Relaxed structures: Fm-3m NdTe(100) on R-3m NaTmS2(10-14)

8 cells of NdTe(100) on 5 of NaTmS2(10-14), with [011] along [3-2-1-1]; the film is strained by −0.9% and −2.8% in the plane and +0.6% along its normal. The learned potential PET-MAD placed the film on the substrate, for up to three pairs of terminations. DFT then relaxed up to 6 Å on each side of the interface, with the rest of the substrate held and the rest of the film rigid, and the same atoms of each slab alone.

The interface (35 Na, 32 Nd, 70 S, 32 Te and 35 Tm atoms), relaxed in r2SCAN+rVV10:
204
Lattice="3.896 7.9459 0 -15.5841 7.9459 0 0 0 44.8" pbc="T T F"
S -9.737 6.443 7.184
S -5.841 6.443 7.184
S -1.945 6.443 7.184
S 1.951 6.443 7.184
S -9.737 14.389 7.184
Na -7.789 4.378 7.314
Na -3.893 4.378 7.314
Na 0.003 4.378 7.314
Na -11.685 12.323 7.314
Na -7.789 12.323 7.314
S -1.947 2.208 7.395
S -13.635 10.154 7.395
S -9.739 10.154 7.395
S -5.843 10.154 7.395
S -1.947 10.154 7.395
Tm 0.001 0.276 7.482
Tm -11.687 8.222 7.482
Tm -7.791 8.222 7.482
Tm -3.895 8.222 7.482
Tm 0.001 8.222 7.482
S 0 0.431 10.13
Tm -1.948 2.361 10.129
Na -9.741 6.289 10.123
Na -5.845 6.289 10.123
Na -1.949 6.289 10.123
Na 1.947 6.289 10.123
S -11.688 8.377 10.13
S -7.792 8.377 10.13
S -3.896 8.377 10.13
S 0 8.377 10.13
Tm -13.636 10.307 10.129
Tm -9.74 10.307 10.129
Tm -5.844 10.307 10.129
Tm -1.948 10.307 10.129
Na -9.741 14.235 10.123
S -7.793 4.237 10.221
S -3.897 4.237 10.221
S -0.001 4.237 10.221
S -11.689 12.183 10.221
S -7.793 12.183 10.221
S -1.948 2.413 12.898
S -13.636 10.359 12.898
S -9.74 10.359 12.898
S -5.844 10.359 12.898
S -1.948 10.359 12.898
Na 0 0.305 12.981
Tm -7.792 4.278 12.981
Tm -3.896 4.278 12.981
Tm 0 4.278 12.981
Na -11.688 8.251 12.981
Na -7.792 8.251 12.981
Na -3.896 8.251 12.981
Na 0 8.251 12.981
Tm -11.688 12.224 12.981
Tm -7.792 12.224 12.981
S -9.74 6.143 13.064
S -5.844 6.143 13.064
S -1.948 6.143 13.064
S 1.948 6.143 13.064
S -9.74 14.089 13.064
S -7.792 4.323 15.679
S -3.896 4.323 15.679
S 0 4.323 15.679
S -11.688 12.269 15.679
S -7.792 12.269 15.679
S 0 0.107 15.846
Na -1.948 2.215 15.762
Tm -9.74 6.188 15.762
Tm -5.844 6.188 15.762
Tm -1.948 6.188 15.762
Tm 1.948 6.188 15.762
S -11.688 8.053 15.846
S -7.792 8.053 15.846
S -3.896 8.053 15.846
S 0 8.053 15.846
Na -13.636 10.161 15.762
Na -9.74 10.161 15.762
Na -5.844 10.161 15.762
Na -1.948 10.161 15.762
Tm -9.74 14.134 15.762
Tm 0 0.152 18.543
Na -7.792 4.125 18.543
Na -3.896 4.125 18.543
Na 0 4.125 18.543
S -9.74 6.233 18.46
S -5.844 6.233 18.46
S -1.948 6.233 18.46
S 1.948 6.233 18.46
Tm -11.688 8.098 18.543
Tm -7.792 8.098 18.543
Tm -3.896 8.098 18.543
Tm 0 8.098 18.543
Na -11.688 12.071 18.543
Na -7.792 12.071 18.543
S -9.74 14.179 18.46
S -1.948 2.018 18.627
S -13.636 9.963 18.627
S -9.74 9.963 18.627
S -5.844 9.963 18.627
S -1.948 9.963 18.627
S -0.002 0.211 21.247
S -11.72 8.128 21.24
S -7.759 8.135 21.233
S -0.01 8.142 21.233
Tm -1.958 2.068 21.348
Na 1.983 6.026 21.342
Na -9.74 6.052 21.259
S -3.89 8.129 21.253
Tm -9.75 9.95 21.327
Tm -5.818 9.994 21.315
Tm -1.959 10.008 21.339
S -7.806 11.848 21.279
Na -9.782 13.971 21.343
Na -1.951 6.019 21.404
Na -5.834 6.058 21.369
Tm -13.638 9.982 21.354
S -11.695 11.811 21.425
S -3.877 11.906 21.373
S 0.019 3.919 21.455
S -3.919 3.95 21.462
Tm -7.782 12.001 23.832
S -1.977 2.124 23.994
Tm -7.86 4.129 24.004
S -9.801 5.889 23.989
Na 0.034 7.851 23.999
S -9.67 10.035 23.98
S -2.051 10.071 23.999
S -5.809 10.159 23.992
Tm -3.95 3.929 24.124
Tm 0.048 4.023 24.099
S 2.043 5.803 24.129
Na -11.738 7.888 24.125
Na 3.875 7.933 24.12
Na -7.76 7.969 24.12
Tm -11.624 11.924 24.084
Na -3.874 7.902 24.184
S -9.742 13.714 24.186
S -13.637 10.06 24.275
S -1.956 5.651 24.466
S -5.85 5.851 24.49
Te -1.099 1.239 27.347
Te -4.898 3.183 27.291
Te -8.888 5.168 27.301
Te -6.917 9.197 27.311
Te -10.8 11.185 27.282
Te 0.891 5.208 27.394
Te -12.722 7.199 27.377
Te -3.04 7.288 27.423
Nd -5.944 6.156 27.486
Nd -13.75 10.158 27.489
Nd -2.024 4.335 27.668
Nd -9.804 8.162 27.811
Nd -3.98 10.204 27.821
Nd -11.787 14.169 27.753
Nd -0.085 8.156 27.914
Nd -7.902 12.182 27.924
Nd -1.057 1.204 30.534
Nd -4.952 3.198 30.495
Nd -8.864 5.196 30.497
Nd -6.913 9.18 30.509
Nd -10.776 11.16 30.504
Nd 0.871 5.216 30.567
Nd -12.726 7.158 30.565
Nd -2.987 7.188 30.59
Te -13.712 10.162 30.736
Te -2.038 4.187 30.818
Te -5.928 6.188 30.754
Te -9.818 8.179 30.883
Te -0.077 8.19 30.944
Te -3.984 10.168 30.893
Te -11.768 14.125 30.861
Te -7.868 12.137 30.951
Te -1.053 1.214 33.813
Te -4.949 3.201 33.813
Te -8.845 5.187 33.813
Te 0.895 5.187 33.813
Te -12.741 7.174 33.813
Te -3.001 7.174 33.813
Te -6.897 9.16 33.813
Te -10.793 11.147 33.813
Nd -2.029 4.194 34.044
Nd -5.926 6.181 34.044
Nd -9.821 8.167 34.044
Nd -0.082 8.167 34.044
Nd -13.717 10.154 34.044
Nd -3.977 10.154 34.044
Nd -7.873 12.14 34.044
Nd -11.769 14.127 34.044
Nd -1.057 1.218 36.92
Nd -4.953 3.204 36.92
Nd -8.849 5.191 36.92
Nd 0.891 5.191 36.92
Nd -12.745 7.177 36.92
Nd -3.005 7.177 36.92
Nd -6.901 9.164 36.92
Nd -10.797 11.15 36.92
Te -2.031 4.197 37.436
Te -5.927 6.183 37.436
Te -9.823 8.17 37.436
Te -0.083 8.17 37.436
Te -13.719 10.156 37.436
Te -3.979 10.156 37.436
Te -7.875 12.143 37.436
Te -11.771 14.129 37.436

The strained slab of Fm-3m NdTe(100) alone (32 Nd and 32 Te atoms), relaxed in r2SCAN+rVV10:
64
Lattice="3.896 7.9459 0 -15.5841 7.9459 0 0 0 24" pbc="T T F"
Te -1.071 1.222 6.832
Te -4.967 3.208 6.832
Te -8.863 5.194 6.832
Te 0.877 5.194 6.832
Te -12.759 7.181 6.832
Te -3.019 7.181 6.832
Te -6.915 9.167 6.832
Te -10.811 11.154 6.832
Nd -2.045 4.201 7.529
Nd -5.941 6.188 7.529
Nd -9.837 8.174 7.529
Nd -0.097 8.174 7.529
Nd -13.733 10.161 7.529
Nd -3.993 10.161 7.529
Nd -7.889 12.147 7.529
Nd -11.785 14.134 7.529
Nd -1.071 1.221 10.069
Nd -4.967 3.207 10.069
Nd -8.863 5.194 10.069
Nd 0.877 5.194 10.069
Nd -12.759 7.18 10.069
Nd -3.019 7.18 10.069
Nd -6.915 9.167 10.069
Nd -10.811 11.153 10.069
Te -2.045 4.201 10.62
Te -5.941 6.187 10.62
Te -9.837 8.174 10.62
Te -0.097 8.174 10.62
Te -13.733 10.16 10.62
Te -3.993 10.16 10.62
Te -7.889 12.147 10.62
Te -11.785 14.133 10.62
Te -1.069 1.219 13.528
Te -4.965 3.206 13.528
Te -8.861 5.192 13.528
Te 0.879 5.192 13.528
Te -12.757 7.179 13.528
Te -3.017 7.179 13.528
Te -6.913 9.165 13.528
Te -10.809 11.152 13.528
Nd -2.045 4.199 13.758
Nd -5.941 6.186 13.758
Nd -9.837 8.172 13.758
Nd -0.097 8.172 13.758
Nd -13.733 10.159 13.758
Nd -3.993 10.159 13.758
Nd -7.889 12.145 13.758
Nd -11.785 14.132 13.758
Nd -1.073 1.223 16.634
Nd -4.969 3.209 16.634
Nd -8.865 5.196 16.634
Nd 0.875 5.196 16.634
Nd -12.761 7.182 16.634
Nd -3.021 7.182 16.634
Nd -6.917 9.169 16.634
Nd -10.813 11.155 16.634
Te -2.047 4.202 17.15
Te -5.943 6.188 17.15
Te -9.839 8.175 17.15
Te -0.099 8.175 17.15
Te -13.735 10.161 17.15
Te -3.995 10.161 17.15
Te -7.891 12.148 17.15
Te -11.787 14.134 17.15
